Relaxed structures: amorphous SiO2/HfO2 with an oxide layer of 50% Gd and 50% Sr

Each slab has the added oxide between SiO2 below and HfO2 above. Learned potentials melted, quenched and relaxed it. DFT then relaxed only its middle, for up to 12 steps.

A slab (Gd4Hf24O106Si24Sr4), relaxed in r2SCAN:
162
Lattice="10.5 0 0 0 10.5 0 0 0 29" pbc="T T F"
O 7.549 8.555 5.213
O 9.002 6.321 5.395
O 10.416 8.448 5.35
O 5.518 10.246 5.558
O 6.22 2.295 5.745
Si 8.935 7.883 5.755
O 3.552 1.296 5.855
O 8.865 1.651 5.938
O 2.024 6.709 6.007
O 2.268 9.375 5.966
O 0.997 1.225 6.083
Si 5.123 1.172 6.235
O 8.237 4.099 6.205
O 0.493 4.634 6.153
Si 1.264 8.144 6.254
Si 6.49 9.203 6.292
Si 9.44 5.14 6.423
Si 2.34 0.419 6.489
Si 7.66 2.62 6.457
Si 10.136 1.412 6.908
Si 1.809 5.321 6.873
O 5.609 8.139 7.148
O 3.163 4.462 7.176
O 7.305 10.165 7.34
O 8.773 8.165 7.363
O 9.89 0.076 7.787
O 0.75 8.021 7.803
O 5.156 1.197 7.873
O 10.246 2.674 7.937
O 9.471 5.821 7.901
O 2.434 0.303 8.099
O 7.465 2.416 8.061
Si 8.641 9.618 8.065
O 1.423 5.681 8.427
O 5.323 3.706 8.573
Si 4.047 4.688 8.568
O 4.529 6.225 8.579
Si 0.167 6.698 8.599
Si 5.025 7.752 8.624
Si 6.013 2.256 8.77
O 3.753 8.69 9.04
Si 2.923 10.034 9.44
Si 10.419 2.659 9.603
O 8.515 9.343 9.648
O 6.178 7.795 9.739
O 3.324 4.537 10.007
O 1.5 2.733 10.081
O 9.753 4.095 10.066
O 10.165 7.226 10.05
O 9.693 1.453 10.273
O 6.064 1.772 10.301
O 7.6 5.556 10.326
O 1.649 9.687 10.347
O 3.978 0.279 10.391
Si 9.226 8.373 10.744
Si 6.793 6.844 10.896
Si 2.571 3.478 11.044
Si 8.639 4.57 11.099
Si 4.805 1.304 11.301
O 3.794 2.522 11.597
O 7.983 7.745 11.591
Sr 8.12 0.912 11.774
O 9.989 9.331 11.773
O 7.762 3.423 11.927
Sr 3.221 6.525 11.853
Si 1.148 9.546 11.905
O 5.723 6.471 12.015
O 2.117 4.33 12.309
O 9.3 5.108 12.533
O 1.681 8.175 12.511
O 5.557 0.71 12.579
O 1.321 0.342 12.83
Si 8.525 3.848 13.414
O 9.341 2.516 13.746
Gd 6.708 6.548 14.056
O 8.29 10.247 14.136
O 3.08 6.415 14.245
Gd 0.062 0.864 14.473
O 7.623 4.555 14.504
Sr 0.603 7.047 14.461
Gd 6.06 0.007 14.625
Sr 2.793 3.99 14.728
O 8.562 7.554 14.675
O 5.324 8.431 14.709
Si 8.682 9.056 15.223
O 5.394 5.839 15.6
O 10.261 9.293 15.589
Hf 3.945 7.327 15.69
O 1.323 2.031 15.793
O 6.163 1.726 15.877
O 1.223 5.238 15.96
O 2.439 8.727 16.157
O 7.528 9.308 16.37
O 3.2 6.348 17.42
Gd 6.32 5.333 17.509
O 10.228 0.331 17.602
O 4.86 3.659 17.622
Hf 1.233 9.23 17.568
O 4.97 0.083 17.683
Hf 0.87 2.11 17.669
O 10.246 3.837 17.694
O 5.439 7.525 17.723
Hf 6.038 1.987 17.755
Hf 1.344 5.418 17.849
O 0.363 7.337 17.811
Hf 6.468 9.214 18.078
O 2.154 0.628 18.314
O 7.423 3.349 18.317
O 2.215 3.478 18.272
O 7.345 0.628 18.645
O 8.219 5.856 18.632
O 2.717 8.773 18.98
O 8.095 8.751 19.123
Hf 9.052 3.99 19.205
Hf 3.923 7.148 19.186
Hf 3.774 0.056 19.284
Hf 9.161 0.162 19.277
Hf 3.836 3.948 19.319
Hf 9.462 7.272 19.274
O 2.658 5.606 19.643
O 4.754 1.972 19.657
O 10.095 2.035 19.66
O 5.243 5.487 19.665
O 0.011 9.116 19.731
O 10.465 5.502 19.768
O 5.179 9.034 19.797
O 3.971 0.268 21.383
O 9.221 0.267 21.375
O 3.966 3.771 21.385
O 9.218 3.775 21.375
O 3.967 7.268 21.384
O 9.218 7.267 21.375
O 1.248 0.263 21.574
O 6.495 0.266 21.576
O 1.246 3.763 21.577
O 6.492 3.767 21.58
O 1.246 7.263 21.579
O 6.494 7.266 21.581
Hf 0.136 2.012 21.859
Hf 5.383 2.015 21.869
Hf 0.132 5.513 21.862
Hf 5.38 5.517 21.87
Hf 0.135 9.012 21.86
Hf 5.384 9.016 21.868
Hf 2.718 0.262 22.966
Hf 7.972 0.264 22.96
Hf 2.716 3.762 22.969
Hf 7.97 3.766 22.962
Hf 2.717 7.262 22.969
Hf 7.971 7.264 22.964
O 4.013 2.016 23.34
O 9.265 2.018 23.329
O 4.011 5.517 23.343
O 9.264 5.518 23.336
O 4.013 9.015 23.34
O 9.266 9.014 23.331
O 1.571 2.011 23.39
O 6.826 2.015 23.39
O 1.57 5.511 23.392
O 6.824 5.516 23.393
O 1.571 9.014 23.39
O 6.825 9.017 23.391

A slab (Gd4Hf24O106Si24Sr4), relaxed in r2SCAN:
162
Lattice="10.5 0 0 0 10.5 0 0 0 29" pbc="T T F"
O 5.884 4.93 5.307
O 6.747 2.186 5.393
O 7.482 9.965 5.459
O 4.007 6.961 5.592
O 6.456 7.503 5.605
O 4.28 2.982 5.756
O 2.08 8.963 5.8
O 2.395 1.121 5.875
O 1.597 6.34 5.929
Si 5.82 3.424 5.963
O 1.711 3.65 5.959
Si 5.43 6.338 6.035
Si 7.099 0.85 6.26
Si 2.645 7.499 6.281
O 8.898 7.745 6.318
Si 7.484 8.54 6.271
Si 2.865 2.581 6.396
O 9.919 5.189 6.378
Si 1.023 4.974 6.57
Si 1.762 10.338 6.63
O 0.201 0.15 6.959
O 5.765 0.5 7.159
Si 9.241 6.435 7.208
O 8.332 1.097 7.279
O 6.34 3.605 7.504
O 5.428 6.012 7.65
O 7.07 8.876 7.819
O 7.943 5.783 7.899
O 2.886 7.628 7.886
O 3.097 2.569 7.995
Si 9.657 0.679 8.09
O 2.472 10.2 8.074
O 1.308 4.886 8.172
Si 6.574 5.019 8.287
O 10.321 6.966 8.329
Si 6.027 9.979 8.41
Si 3.154 8.936 8.807
O 10.076 2.051 8.884
O 4.735 9.194 8.938
Si 0.536 5.743 9.279
Si 3.162 2.922 9.547
O 9.565 10.272 9.476
O 6.475 0.345 9.693
O 6.332 4.954 9.85
O 3.546 4.449 9.905
Si 0.143 2.836 10.15
O 10.325 4.447 10.05
O 4.287 1.96 10.209
O 1.692 6.422 10.157
O 1.764 2.63 10.318
O 2.587 8.948 10.328
Si 5.756 1.429 10.668
O 6.827 2.623 10.739
Si 3.112 5.784 10.729
O 4.238 6.806 11.049
Si 9.822 0.223 11.066
Si 6.689 4.167 11.226
O 10.029 1.861 11.318
O 8.174 4.654 11.572
O 0.667 10.02 11.659
Si 2.035 9.165 11.828
O 8.601 10.281 12.009
O 10.254 6.114 12.133
O 5.541 0.876 12.164
O 2.418 5.222 12.175
O 5.688 4.341 12.479
O 1.691 7.776 12.656
Si 8.905 5.429 12.773
Si 1.237 6.214 12.758
O 3.106 9.882 12.836
Sr 3.532 3.135 13.118
Sr 5.329 6.915 13.122
Hf 7.059 0.111 13.185
O 7.916 6.531 13.387
O 9.3 4.324 13.884
O 6.587 8.925 13.973
O 1.12 5.829 14.312
O 7.666 1.352 14.471
Si 3.001 10.302 14.457
O 3.395 1.349 14.645
O 1.476 9.875 14.863
O 1.243 2.86 14.99
Sr 6.965 3.691 14.957
Sr 10.058 0.995 15.17
Gd 7.796 7.674 15.28
O 4.234 4.049 15.411
Hf 0.113 4.402 15.458
Gd 0.993 7.771 15.545
O 4.018 9.539 15.495
O 3.149 7.015 15.628
O 6.189 6.147 15.706
O 9.627 6.268 16.053
O 9.391 9.18 16.185
O 9.144 3.267 16.286
Gd 2.913 2.623 16.491
Hf 4.389 5.803 16.477
O 1.436 4.386 17.181
Hf 3.559 9.145 17.358
O 1.761 8.229 17.522
O 2.639 0.517 17.599
O 7.322 7.922 17.611
O 7.089 3.941 17.68
O 7.793 0.708 17.873
Gd 8.448 5.809 17.898
O 0.014 1.668 18.006
O 4.543 7.389 17.978
Hf 8.743 2.575 18.104
Hf 8.797 9.331 18.078
O 4.285 4.706 18.203
O 9.641 7.453 18.742
O 5.068 9.741 18.651
O 5.004 2.181 18.822
O 9.682 4.23 18.943
Hf 1.363 0.709 19.134
Hf 1.142 4.291 19.138
Hf 6.246 0.756 19.249
Hf 5.793 3.99 19.183
Hf 6.045 7.876 19.17
O 10.386 9.786 19.17
Hf 0.953 7.925 19.309
O 6.857 6.003 19.599
O 2.037 2.577 19.71
O 1.826 6.07 19.711
O 7.435 2.489 19.793
O 7.385 9.432 19.767
O 2.308 9.45 19.791
O 0.863 0.776 21.376
O 6.114 0.773 21.378
O 0.859 4.263 21.386
O 6.11 4.263 21.38
O 0.861 7.762 21.375
O 6.112 7.763 21.373
O 3.388 0.766 21.567
O 8.638 0.77 21.574
O 3.384 4.262 21.58
O 8.635 4.267 21.583
O 3.384 7.76 21.564
O 8.635 7.768 21.571
Hf 2.268 2.513 21.866
Hf 7.519 2.517 21.868
Hf 2.267 6.011 21.865
Hf 7.52 6.016 21.862
Hf 2.272 9.514 21.853
Hf 7.522 9.518 21.861
Hf 4.854 0.763 22.957
Hf 10.107 0.767 22.96
Hf 4.855 4.261 22.963
Hf 10.103 4.266 22.969
Hf 4.852 7.761 22.952
Hf 10.104 7.766 22.958
O 0.895 2.513 23.339
O 6.144 2.515 23.337
O 0.894 6.018 23.337
O 6.143 6.015 23.329
O 0.895 9.518 23.32
O 6.143 9.514 23.325
O 3.704 2.509 23.392
O 8.956 2.516 23.396
O 3.705 6.016 23.389
O 8.954 6.021 23.391
O 3.705 9.511 23.378
O 8.956 9.517 23.389

A slab (Gd4Hf24O106Si24Sr4), relaxed in r2SCAN:
162
Lattice="10.5 0 0 0 10.5 0 0 0 29" pbc="T T F"
O 0.84 8.941 5.091
O 9.098 7.178 5.333
O 5.346 7.885 5.41
O 3.725 9.862 5.354
O 6.382 10.398 5.545
O 8.989 4.465 5.596
O 1.665 0.791 5.658
O 8.192 1.866 5.751
O 2.261 3.598 5.822
O 4.191 5.452 5.786
O 6.791 5.821 5.811
Si 2.143 9.735 5.795
Si 9.937 8.491 5.87
Si 5.168 9.394 5.978
O 8.937 9.77 5.96
Si 8.383 5.905 6.08
Si 5.375 6.476 6.209
Si 7.77 0.373 6.259
Si 1.586 2.216 6.42
Si 9.028 3.075 6.447
O 0.037 2.566 6.626
Si 2.922 4.879 6.614
O 1.899 6.135 6.853
O 2.336 8.826 7.156
O 10.449 7.977 7.324
Si 1.474 7.513 7.633
O 5.347 9.317 7.606
O 8.534 5.994 7.705
O 2.355 1.893 7.806
O 5.153 6.781 7.806
O 7.542 0.557 7.854
O 8.458 3.424 7.945
O 3.437 4.273 8.045
Si 5.214 8.133 8.721
Si 8.52 4.809 8.816
Si 2.932 2.97 8.86
O 1.441 7.149 9.197
Si 8.151 0.73 9.304
O 6.896 4.852 9.271
O 9.761 1.041 9.421
O 4.353 2.212 9.393
O 3.938 8.229 9.703
O 6.418 8.055 9.803
O 7.161 1.828 10.01
O 8.143 9.801 10.013
O 2.065 3.388 10.155
O 9.301 4.979 10.205
Si 5.561 2.127 10.461
O 0.602 9.21 10.633
Si 0.037 0.279 10.716
Si 6.125 5.024 10.685
O 4.69 5.832 10.661
Si 1.057 7.619 10.699
O 1.437 1.073 10.93
Si 7.415 8.707 10.913
Si 4.018 7.263 11.057
O 5.733 3.526 11.236
O 5.36 0.875 11.492
O 0.075 6.658 11.491
O 8.428 7.619 11.456
Si 1.81 2.587 11.603
Si 8.95 6.041 11.595
O 2.458 7.449 11.557
O 7.242 5.544 11.707
O 9.578 0.604 11.953
Sr 8.72 2.937 11.964
O 4.86 7.932 12.214
Sr 3.099 10.151 12.222
O 6.931 9.489 12.28
O 3.157 2.193 12.373
O 0.636 3.226 12.516
Si 6.259 0.43 12.823
O 9.238 5.241 12.988
O 7.339 1.453 13.37
O 5.14 10.398 13.889
Gd 5.819 8.236 14.133
Sr 9.575 0.328 14.271
Gd 0.463 4.998 14.331
O 1.671 0.036 14.354
O 2.526 4.559 14.534
Sr 3.34 2.252 14.708
O 3.725 7.879 14.769
O 7.8 9.132 15.084
Gd 3.478 5.921 15.806
Gd 2.548 9.302 15.784
O 1.326 7.034 16.015
O 4.699 3.804 16.163
O 10.394 3.899 16.213
O 5.787 7.038 16.152
Si 8.439 8.886 16.509
O 3.891 0.595 16.647
O 9.163 7.486 16.82
O 9.589 10.085 16.753
O 7.212 9.123 17.731
Hf 0.418 7.152 17.796
Hf 5.162 0.152 17.943
Hf 5.381 3.831 17.87
O 6.313 1.918 18.023
O 1.699 5.338 17.96
O 6.873 5.266 17.981
Hf 5.742 7.116 18.018
O 1.662 9.013 17.963
O 1.085 1.858 18.128
Hf 0.23 3.868 18.073
O 4.323 5.673 18.052
O 4.471 8.753 18.066
Hf 0.196 10.46 18.406
O 9.796 5.668 18.734
O 8.982 3.328 19.048
O 9.869 8.63 19.078
O 3.833 3.41 19.166
O 3.848 0.361 19.446
O 9.049 0.499 19.406
Hf 8.056 5.213 19.526
Hf 2.516 1.945 19.594
Hf 7.635 1.933 19.558
Hf 2.905 5.49 19.563
Hf 2.98 8.792 19.586
Hf 8.068 9.107 19.621
O 7.136 7.209 19.795
O 1.565 7.167 19.878
O 6.609 0.106 20.019
O 4.082 7.17 19.98
O 1.399 0.134 20.095
O 1.428 3.705 20.063
O 6.651 3.696 20.082
O 2.594 1.931 21.673
O 7.842 1.942 21.665
O 2.596 5.437 21.672
O 7.846 5.428 21.664
O 2.592 8.933 21.672
O 7.84 8.93 21.664
O 0.068 1.935 21.859
O 5.316 1.935 21.859
O 0.071 5.436 21.864
O 5.319 5.434 21.857
O 0.066 8.935 21.858
O 5.315 8.935 21.86
Hf 6.432 0.185 22.148
Hf 6.434 7.185 22.147
Hf 1.185 0.185 22.155
Hf 1.188 3.685 22.155
Hf 6.439 3.685 22.15
Hf 1.187 7.186 22.157
Hf 9.101 1.934 23.248
Hf 9.099 8.933 23.248
Hf 3.853 1.933 23.255
Hf 3.856 5.433 23.253
Hf 9.1 5.432 23.251
Hf 3.85 8.933 23.256
O 2.559 0.183 23.627
O 7.809 0.186 23.613
O 2.564 3.686 23.625
O 7.812 3.686 23.626
O 2.562 7.186 23.628
O 7.81 7.182 23.616
O 5.002 0.184 23.68
O 10.249 0.184 23.677
O 5.006 3.684 23.677
O 10.253 3.683 23.679
O 5.004 7.183 23.676
O 10.251 7.186 23.68

A slab (Gd4Hf24O106Si24Sr4), relaxed in r2SCAN:
162
Lattice="10.5 0 0 0 10.5 0 0 0 29" pbc="T T F"
O 9.739 0.756 5.176
O 1.187 9.284 5.306
O 9.006 8.667 5.504
O 8.738 3.546 5.603
O 8.251 6.157 5.588
Si 10.173 9.781 5.763
O 3.973 8.956 5.905
O 6.047 0.08 6.021
O 2.245 6.961 5.963
Si 9.345 2.083 6.087
O 5.645 2.652 6.113
O 3.972 4.904 6.112
O 6.487 8.022 6.175
Si 2.411 8.58 6.178
Si 8.047 7.609 6.301
Si 8.325 4.835 6.525
O 3.032 2.526 6.631
Si 5.438 9.182 6.581
Si 4.377 3.445 6.745
Si 6.451 1.424 6.825
O 0.265 2.458 6.753
O 8.058 1.578 6.947
Si 2.793 5.747 6.891
Si 1.647 2.975 7.386
O 1.712 4.614 7.363
O 6.914 4.845 7.372
O 10.213 9.863 7.384
O 9.506 5.06 7.637
O 2.159 9.079 7.714
O 8.411 7.379 7.91
O 3.34 6.514 8.204
O 5.422 9.258 8.224
O 4.755 3.789 8.305
O 0.404 7.352 8.307
Si 0.667 8.96 8.328
O 5.941 1.275 8.358
Si 9.608 6.411 8.536
O 1.731 2.239 8.815
Si 6.05 4.673 8.753
Si 5.816 10.44 9.238
O 5.365 5.875 9.62
O 7.088 3.836 9.652
Si 3.67 5.95 9.7
O 7.356 10.199 9.739
O 2.815 4.622 9.944
O 0.588 9.364 9.906
O 9.793 1.076 10.078
O 9.492 6.021 10.119
Si 1.94 3.217 10.163
O 0.417 3.788 10.408
O 4.79 0.058 10.451
Si 8.32 0.629 10.626
O 3.471 6.938 10.982
Si 0.034 10.401 11.018
Si 7.181 3.468 11.239
Si 9.946 4.803 11.178
O 2.669 2.428 11.298
O 7.522 1.83 11.357
O 8.564 4.166 11.713
Sr 6.456 7.148 11.723
O 9.017 10.098 11.742
O 5.891 3.963 11.98
Si 4.904 10.421 12.083
O 0.987 0.211 12.233
O 6.103 9.392 12.419
O 0.195 5.26 12.518
Si 3.123 6.778 12.61
O 3.447 10.002 12.665
O 5.341 1.269 12.849
O 1.621 7.299 12.943
Gd 3.985 3.051 12.96
O 3.412 5.253 13.113
Si 2.167 0.238 13.384
O 4.325 7.489 13.438
Si 0.385 6.415 13.648
Gd 7.349 0.468 13.713
O 2.455 1.72 13.941
O 6.792 6.291 13.858
O 9.535 7.241 13.901
Hf 4.964 5.804 14.629
O 1.834 9.891 14.728
O 5.137 3.858 14.851
O 8.155 9.286 14.932
O 0.948 5.995 15.117
O 8.229 1.716 15.31
Hf 7.767 7.306 15.287
Sr 4.278 9.194 15.406
O 6.055 0.406 15.597
Sr 0.126 8.589 15.736
Sr 0.889 1.707 15.888
O 3.578 6.295 16.063
O 5.908 6.944 16.115
Gd 6.384 2.693 16.3
O 8.816 6.259 16.489
Hf 7.878 0.028 16.693
O 1.702 3.615 16.942
Hf 1.845 5.482 16.851
O 9.898 0.06 16.984
O 7.723 8.7 17.431
O 7.806 3.737 17.7
O 4.652 4.482 17.85
Hf 4.753 6.534 17.836
O 4.334 8.635 17.775
O 7.084 1.26 18.035
O 0.655 8.468 18.034
O 0.327 5.528 18.237
O 1.538 1.261 18.321
Hf 8.588 5.511 18.311
O 2.696 6.494 18.548
O 4.323 1.259 18.733
O 6.736 6.508 18.738
Hf 0.265 10.406 18.82
Gd 0.708 3.183 19.08
O 9.594 1.546 19.312
Hf 4.27 3.15 19.321
Hf 4.154 9.879 19.269
Hf 7.865 2.545 19.405
Hf 0.904 7.194 19.424
Hf 7.705 8.26 19.407
O 9.298 6.939 19.548
O 9.198 4.109 19.827
O 6.08 3.602 19.936
O 2.558 3.936 19.923
O 5.994 9.331 19.898
O 2.285 9.369 19.869
O 9.305 9.439 19.908
O 0.675 2.717 21.511
O 4.2 2.718 21.514
O 7.688 2.715 21.517
O 0.69 7.968 21.509
O 4.21 7.969 21.507
O 7.7 7.966 21.512
O 0.693 5.243 21.709
O 4.198 5.244 21.71
O 7.694 5.246 21.715
O 0.691 10.495 21.703
O 4.196 10.497 21.701
O 7.694 10.497 21.709
Hf 2.443 4.137 21.994
Hf 5.946 4.131 22.003
Hf 9.44 4.131 22
Hf 2.444 9.386 21.987
Hf 5.947 9.382 21.991
Hf 9.442 9.381 21.993
Hf 0.687 1.468 23.094
Hf 4.192 1.467 23.095
Hf 7.69 1.468 23.102
Hf 0.696 6.72 23.096
Hf 4.201 6.722 23.095
Hf 7.699 6.722 23.102
O 2.441 0.327 23.512
O 5.938 0.322 23.518
O 9.443 0.322 23.52
O 2.435 2.767 23.461
O 5.94 2.765 23.48
O 9.434 2.765 23.478
O 2.447 5.58 23.518
O 5.946 5.576 23.526
O 9.449 5.575 23.524
O 2.451 8.02 23.459
O 5.951 8.018 23.47
O 9.447 8.018 23.472

A slab (Gd4Hf24O106Si24Sr4), relaxed in r2SCAN:
162
Lattice="10.5 0 0 0 10.5 0 0 0 29" pbc="T T F"
O 0.157 7.94 5.222
O 8.508 2.124 5.254
O 2.84 7.321 5.304
O 8 7.351 5.265
O 0.565 1.267 5.409
O 2.162 9.77 5.418
O 5.884 2.443 5.494
O 5.411 6.386 5.469
O 3.276 1.653 5.625
O 7.429 4.682 5.622
O 9.048 9.944 5.62
Si 1.643 8.293 5.801
Si 9.534 1 5.887
Si 7.337 3.072 5.928
Si 6.974 6.236 5.941
Si 9.2 8.319 5.871
Si 1.981 0.748 6.034
Si 3.934 6.487 6.163
Si 4.66 1.943 6.444
O 3.195 5.057 6.389
O 4.979 0.571 7.259
O 1.437 8.235 7.398
O 9.583 1.3 7.491
O 7.467 2.858 7.536
O 4.41 3.12 7.533
O 7.012 6.582 7.542
O 9.196 7.953 7.474
O 4.149 7.168 7.605
O 1.915 0.639 7.679
Si 3.121 4.091 7.676
O 1.792 3.168 7.808
O 7.395 0.229 8.106
Si 8.22 1.629 8.294
Si 5.835 0.018 8.512
Si 8.152 7.243 8.502
O 5.54 8.971 8.689
Si 1.863 1.843 8.771
Si 4.321 8.007 8.975
Si 1.603 8.177 9
O 3.459 4.739 9.113
O 3.028 8.909 9.306
Sr 5.995 4.402 9.438
O 8.667 5.961 9.382
O 1.831 6.647 9.507
O 7.764 8.366 9.555
O 5.65 0.894 9.828
O 0.618 1.953 9.841
O 8.423 2.192 9.754
O 0.404 8.815 9.84
O 2.885 1.492 10.008
O 4.473 6.828 10.085
Si 3.07 5.886 10.254
Si 8.623 5.701 11.023
O 5.129 3.098 11.11
O 7.888 4.26 11.141
Si 1.591 1.514 11.153
Si 7.719 8.488 11.177
Si 5.672 1.615 11.297
Si 8.41 2.656 11.34
Si 0.207 9.2 11.431
O 7.619 6.875 11.596
O 6.372 9.196 11.612
O 9.082 9.249 11.613
O 1.005 0.072 11.675
O 2.915 5.423 11.725
O 10.026 5.803 11.751
O 7.194 1.754 11.894
O 9.706 2.633 12.201
O 4.919 0.731 12.422
O 1.974 2.418 12.397
O 0.784 8.026 12.413
O 4.018 8.809 12.844
Si 5.341 9.68 12.851
Si 10.434 6.736 13.104
Sr 4.11 3.69 13.249
O 4.937 5.891 13.648
Gd 3.161 6.99 13.597
Gd 0.521 3.428 13.815
O 1.054 5.785 13.795
O 9.156 7.229 13.87
Gd 6.88 6.726 14.207
O 6.253 9.583 14.156
O 7.637 4.75 14.669
O 2.429 3.764 15.082
O 9.908 2.939 15.691
O 2.848 6.896 15.86
O 10.378 5.69 16.085
O 6.49 7.527 16.136
Hf 8.759 4.558 16.187
Hf 1.745 5.222 16.256
Gd 6.654 9.778 16.316
O 5.417 0.835 17.347
Sr 3.245 2.15 17.427
O 1.176 0.934 17.586
O 8.318 0.907 17.568
O 1.17 3.679 17.646
O 8.126 5.944 17.619
Sr 10.131 7.524 17.705
O 4.992 8.825 17.73
O 8.355 3.427 17.849
O 5.311 3.495 17.769
Hf 3.249 7.672 17.83
O 8.056 8.796 17.817
O 1.654 8.859 17.754
Hf 10.143 2.08 17.908
Hf 6.728 2.085 18.244
O 2.012 6.06 18.159
Hf 6.576 7.265 18.2
O 4.712 6.271 18.275
Hf 1.383 10.139 19.249
O 3.224 0.599 19.345
Hf 5.052 4.633 19.371
Hf 1.253 4.657 19.425
Hf 8.438 4.82 19.421
Hf 4.9 10.035 19.402
Hf 8.453 10.01 19.395
O 10.076 0.748 19.463
O 10.129 5.85 19.468
O 6.656 0.656 19.654
O 3.18 3.794 19.741
O 6.738 5.865 19.698
O 10.173 3.313 19.752
O 3.3 8.519 19.783
O 6.601 8.589 19.848
O 10.144 8.788 19.805
O 6.717 3.346 19.883
O 1.429 4.553 21.48
O 4.927 4.56 21.478
O 8.428 4.554 21.475
O 1.43 9.801 21.479
O 4.928 9.809 21.476
O 8.425 9.805 21.476
O 1.427 2.024 21.672
O 4.927 2.032 21.67
O 8.428 2.027 21.672
O 1.427 7.274 21.673
O 4.927 7.282 21.676
O 8.428 7.277 21.667
Hf 3.177 3.144 21.961
Hf 6.678 3.145 21.959
Hf 10.179 3.141 21.961
Hf 3.176 8.393 21.963
Hf 6.678 8.395 21.959
Hf 10.178 8.39 21.958
Hf 1.427 0.555 23.063
Hf 4.927 0.558 23.06
Hf 8.426 0.556 23.061
Hf 1.427 5.804 23.065
Hf 4.927 5.808 23.064
Hf 8.427 5.807 23.059
O 3.178 4.512 23.436
O 6.678 4.513 23.433
O 10.177 4.511 23.433
O 3.179 9.762 23.436
O 6.678 9.763 23.434
O 10.176 9.761 23.43
O 3.176 1.704 23.487
O 6.676 1.706 23.485
O 10.177 1.702 23.491
O 3.175 6.954 23.491
O 6.68 6.955 23.486
O 10.174 6.953 23.488

A slab (Gd4Hf24O106Si24Sr4), relaxed in r2SCAN:
162
Lattice="10.5 0 0 0 10.5 0 0 0 29" pbc="T T F"
O 2.934 7.616 5.008
O 2.021 5.082 5.162
O 2.283 10.496 5.377
O 10.009 3.853 5.527
O 4.697 5.555 5.567
Si 3.159 6.142 5.692
O 1.854 2.555 5.782
O 7.084 4.106 5.783
Si 2.674 8.983 5.89
Si 1.091 3.98 5.96
O 6.705 0.15 6.141
O 4.266 1.364 6.348
O 9.384 10.019 6.337
Si 2.622 1.268 6.36
Si 8.585 3.684 6.374
Si 6.032 5.204 6.457
O 4.204 9.258 6.468
Si 5.177 0.056 6.747
O 8.49 2.088 6.718
O 6.965 6.523 6.71
O 1.292 8.655 6.722
Si 8.154 0.487 6.868
O 9.471 7.399 6.94
Si 10.236 8.835 7.133
O 2.877 6.383 7.28
O 1.141 4.42 7.527
O 8.774 4.814 7.554
Si 8.352 6.4 7.573
O 2.164 1.002 7.92
O 5.543 4.683 7.93
Si 2.068 5.465 8.343
O 5.476 10.496 8.31
O 8.065 0.122 8.446
O 10.206 9.215 8.714
O 3.32 4.851 9.202
O 8.106 6.483 9.178
Si 2.338 1.513 9.441
Si 4.948 5.08 9.427
O 1.177 6.333 9.365
Si 8.787 9.636 9.477
O 3.969 1.864 9.586
O 5.49 6.693 9.616
Si 5.212 0.753 9.714
O 1.159 2.631 9.7
O 7.519 8.707 9.919
Si 6.967 7.183 10.094
O 6.611 1.415 10.266
O 2.146 0.368 10.567
O 4.675 10.113 10.74
O 9.023 0.032 10.819
O 8.998 2.6 10.814
O 5.408 4.322 10.754
Si 0.098 3.092 10.898
O 10.47 4.711 10.958
Si 0.978 5.997 10.956
Si 8.019 1.311 11.068
O 2.43 5.58 11.649
Si 3.335 10.456 11.637
O 7.099 6.867 11.712
O 0.637 7.298 11.824
O 0.81 2.538 12.206
O 2.781 9.167 12.406
O 7.575 1.229 12.646
Sr 3.228 3.408 12.583
O 3.741 1.095 12.673
Sr 6.95 4.3 12.687
Hf 2.863 7.254 12.704
O 4.85 7.287 13.078
Si 6.445 7.555 13.09
O 6.859 9.146 13.084
Si 7.409 0.022 13.783
Gd 0.123 1.463 13.942
Sr 10.262 8.258 13.9
O 8.941 3.724 13.992
O 5.079 3.888 14.289
O 7.164 6.775 14.317
O 1.911 7.028 14.305
O 8.917 10.338 14.383
O 2.004 2.312 14.722
O 1.124 10.204 14.854
Sr 3.943 0.508 14.986
O 6.533 0.445 15.064
Si 9.454 3.844 15.48
Si 4.565 3.899 15.803
O 0.383 4.596 15.755
O 9.891 2.281 15.949
O 3.011 4.478 15.928
Gd 1.723 6.368 16.352
O 0.197 8.085 16.418
O 3.021 8.595 16.43
O 4.585 2.417 16.522
Hf 1.639 2.986 16.501
Gd 7.02 6.468 16.53
O 8.405 4.52 16.596
Gd 8.165 0.335 16.715
Hf 1.388 9.78 16.73
O 5.307 4.958 16.837
O 8.018 8.566 16.895
O 2.28 1.105 17.191
O 4.817 10.338 17.931
Hf 9.563 7.973 18.097
O 10.217 10.062 18.105
O 7.955 2.017 18.171
O 0.225 6.254 18.202
Hf 3.942 8.573 18.234
O 0.248 3.18 18.257
O 2.819 3.428 18.269
O 5.453 7.028 18.268
Hf 4.138 1.664 18.422
Hf 8.84 3.66 18.447
O 2.839 6.558 18.372
O 8.08 6.54 18.619
Hf 4.341 5.145 18.75
O 2.219 9.428 18.722
O 5.301 3.364 19.087
O 7.365 9.105 19.76
Hf 1.473 3.139 19.857
Hf 1.279 6.424 19.866
Hf 6.685 7.223 19.896
O 0.176 8.195 19.909
O 2.688 1.429 20.046
Hf 0.901 10.177 19.971
O 2.896 4.84 20.199
O 3.998 8.168 20.219
O 5.243 1.224 20.326
O 8.095 4.08 20.267
O 0.024 1.465 20.428
O 0.253 4.781 20.471
O 5.477 5.458 20.681
Hf 6.329 3.215 20.811
Hf 6.474 10.277 21.132
O 7.456 1.645 21.401
O 8.008 6.663 21.447
O 5.983 8.107 21.706
O 2.456 9.916 21.705
O 2.091 3.271 21.83
O 2.31 6.531 21.845
O 10.467 9.891 21.828
Hf 3.667 1.279 21.967
Hf 9.273 1.137 22.119
O 4.715 3.098 22.119
Hf 3.61 4.892 22.144
Hf 9.306 4.959 22.084
O 10.352 6.749 22.082
Hf 3.898 8.316 22.153
O 9.962 3.055 22.324
O 4.894 10.24 22.391
Hf 8.969 8.259 22.49
O 7.966 10.052 22.488
O 7.397 4.472 22.864
Hf 6.524 6.336 22.943
O 4.528 6.482 23.205
Hf 1.274 9.989 23.418
Hf 1.098 3.104 23.524
Hf 1.213 6.642 23.543
O 2.486 1.321 23.63
O 10.482 1.139 23.812
O 2.567 8.367 23.784
O 2.479 4.747 23.853
O 0.003 4.93 23.865
O 7.799 7.462 23.895
O 0.04 8.399 23.968
